Relaxed surfaces of Pd4Pb (R-3m)

Miller indices refer to the conventional cell with roughly a = 5.7 Å, c = 35.0 Å. A slab's termination, or an adsorbate's site, needn't be the most stable one. Unless it was free, the lattice is the bulk crystal's, which may come from another functional.

A (0001) slab with H added as an adsorbate (1 H, 4 Pb and 16 Pd atoms), relaxed in r2SCAN with the first 12 atoms held:
21
Lattice="5.7109 0 0 -2.8555 4.9458 0 0 0 23.7444" pbc="T T F"
Pb 2.855 1.649 5.886
Pd 0 1.665 6.062
Pd -1.414 4.113 6.062
Pd 1.414 4.113 6.062
Pd 2.855 0.01 8.345
Pd 1.437 2.468 8.345
Pd 4.274 2.468 8.345
Pb 0 0 8.375
Pd 1.439 0.831 10.688
Pd 4.272 0.831 10.688
Pb 0 3.297 10.704
Pd 2.855 3.284 10.688
Pd 0 1.628 12.975
Pd 2.855 1.648 12.965
Pd -1.446 4.131 12.975
Pd 1.445 4.132 12.975
Pd 2.855 0.016 15.216
Pd 1.441 2.465 15.217
Pd 4.269 2.465 15.217
Pb 0 0 15.375
H 0.001 3.296 15.904

A (0001) slab with H added as an adsorbate (1 H, 4 Pb and 16 Pd atoms), relaxed in r2SCAN with the first 12 atoms held:
21
Lattice="5.7109 0 0 -2.8555 4.9458 0 0 0 23.7444" pbc="T T F"
Pb 0 0 5.844
Pd 2.855 0.002 6.043
Pd 1.429 2.472 6.043
Pd 4.281 2.472 6.043
Pd 0 1.628 8.265
Pd 2.855 1.649 8.286
Pd -1.446 4.132 8.265
Pd 1.446 4.132 8.265
Pb 0 3.297 10.54
Pd 1.439 0.831 10.556
Pd 4.272 0.831 10.556
Pd 2.855 3.284 10.556
Pb -0.001 0 12.889
Pd 2.855 0.002 12.907
Pd 1.429 2.472 12.907
Pd 4.281 2.472 12.907
Pd -0.001 1.657 15.238
Pd -1.423 4.119 15.238
Pd 1.42 4.119 15.238
Pb 2.854 1.649 15.357
H 5.709 0.001 16.055

A (0001) slab with H added as an adsorbate (1 H, 4 Pb and 16 Pd atoms), relaxed in r2SCAN with the first 12 atoms held:
21
Lattice="5.7109 0 0 -2.8555 4.9458 0 0 0 23.7444" pbc="T T F"
Pb 2.855 1.649 5.886
Pd 0 1.665 6.062
Pd -1.414 4.113 6.062
Pd 1.414 4.113 6.062
Pd 2.855 0.01 8.345
Pd 1.437 2.468 8.345
Pd 4.274 2.468 8.345
Pb 0 0 8.375
Pd 1.439 0.831 10.688
Pd 4.272 0.831 10.688
Pb 0 3.297 10.704
Pd 2.855 3.284 10.688
Pd 0 1.633 12.984
Pd 2.855 1.649 12.954
Pd -1.441 4.129 12.984
Pd 1.441 4.129 12.984
Pd -1.416 2.48 15.241
Pd 1.416 2.48 15.241
Pd 0 4.932 15.241
Pb 0 0 15.375
H 2.855 1.649 15.926

A (0001) slab with S added as an adsorbate (4 Pb, 16 Pd and 1 S atoms), relaxed in r2SCAN with the first 12 atoms held:
21
Lattice="5.7109 0 0 -2.8555 4.9458 0 0 0 23.7444" pbc="T T F"
Pb 2.855 1.649 5.886
Pd 0 1.665 6.062
Pd -1.414 4.113 6.062
Pd 1.414 4.113 6.062
Pd 2.855 0.01 8.345
Pd 1.437 2.468 8.345
Pd 4.274 2.468 8.345
Pb 0 0 8.375
Pd 1.439 0.831 10.688
Pd 4.272 0.831 10.688
Pb 0 3.297 10.704
Pd 2.855 3.284 10.688
Pd 0 1.634 12.966
Pd 2.855 1.649 12.997
Pd -1.44 4.129 12.966
Pd 1.44 4.129 12.966
Pd 2.855 0.044 15.212
Pd 1.466 2.451 15.213
Pd 4.245 2.451 15.212
Pb 0 0 15.349
S 0 3.297 16.763

A (0001) slab with S added as an adsorbate (4 Pb, 16 Pd and 1 S atoms), relaxed in r2SCAN with the first 12 atoms held:
21
Lattice="5.7109 0 0 -2.8555 4.9458 0 0 0 23.7444" pbc="T T F"
Pb 2.855 1.649 5.886
Pd 0 1.665 6.062
Pd -1.414 4.113 6.062
Pd 1.414 4.113 6.062
Pd 2.855 0.01 8.345
Pd 1.437 2.468 8.345
Pd 4.274 2.468 8.345
Pb 0 0 8.375
Pd 1.439 0.831 10.688
Pd 4.272 0.831 10.688
Pb 0 3.297 10.704
Pd 2.855 3.284 10.688
Pd 0 1.641 12.989
Pd 2.855 1.649 12.964
Pd -1.434 4.125 12.989
Pd 1.434 4.126 12.989
Pd -1.39 2.494 15.264
Pd 1.391 2.494 15.264
Pb -2.854 4.945 15.345
Pd 0.001 4.902 15.264
S 2.853 1.65 16.821

A (0001) slab (4 Pb and 16 Pd atoms), relaxed in HSE06+D4 with the first 12 atoms held:
20
Lattice="5.7109 0 0 -2.8555 4.9458 0 0 0 23.7444" pbc="T T F"
Pb 2.855 1.649 5.886
Pd 0 1.665 6.062
Pd -1.414 4.113 6.062
Pd 1.414 4.113 6.062
Pd 2.855 0.01 8.345
Pd 1.437 2.468 8.345
Pd 4.274 2.468 8.345
Pb 0 0 8.375
Pd 1.439 0.831 10.688
Pd 4.272 0.831 10.688
Pb 0 3.297 10.704
Pd 2.855 3.284 10.688
Pd 0 1.639 12.933
Pd 2.855 1.649 12.929
Pd -1.436 4.126 12.933
Pd 1.436 4.126 12.933
Pb 0 0 15.231
Pd 2.855 0.001 15.175
Pd 1.429 2.472 15.175
Pd 4.282 2.472 15.175

A (0001) slab with H added as an adsorbate (1 H, 4 Pb and 16 Pd atoms), relaxed in HSE06+D4 with the first 12 atoms held:
21
Lattice="5.7109 0 0 -2.8555 4.9458 0 0 0 23.7444" pbc="T T F"
Pb 2.855 1.649 5.886
Pd 0 1.665 6.062
Pd -1.414 4.113 6.062
Pd 1.414 4.113 6.062
Pd 2.855 0.01 8.345
Pd 1.437 2.468 8.345
Pd 4.274 2.468 8.345
Pb 0 0 8.375
Pd 1.439 0.831 10.688
Pd 4.272 0.831 10.688
Pb 0 3.297 10.704
Pd 2.855 3.284 10.688
Pd 0 1.639 12.927
Pd 2.855 1.648 12.939
Pd -1.437 4.126 12.927
Pd 1.436 4.126 12.927
Pb 0 0 15.199
Pd 2.855 0.01 15.171
Pd 1.436 2.468 15.172
Pd 4.274 2.467 15.171
H 0.001 3.296 15.788
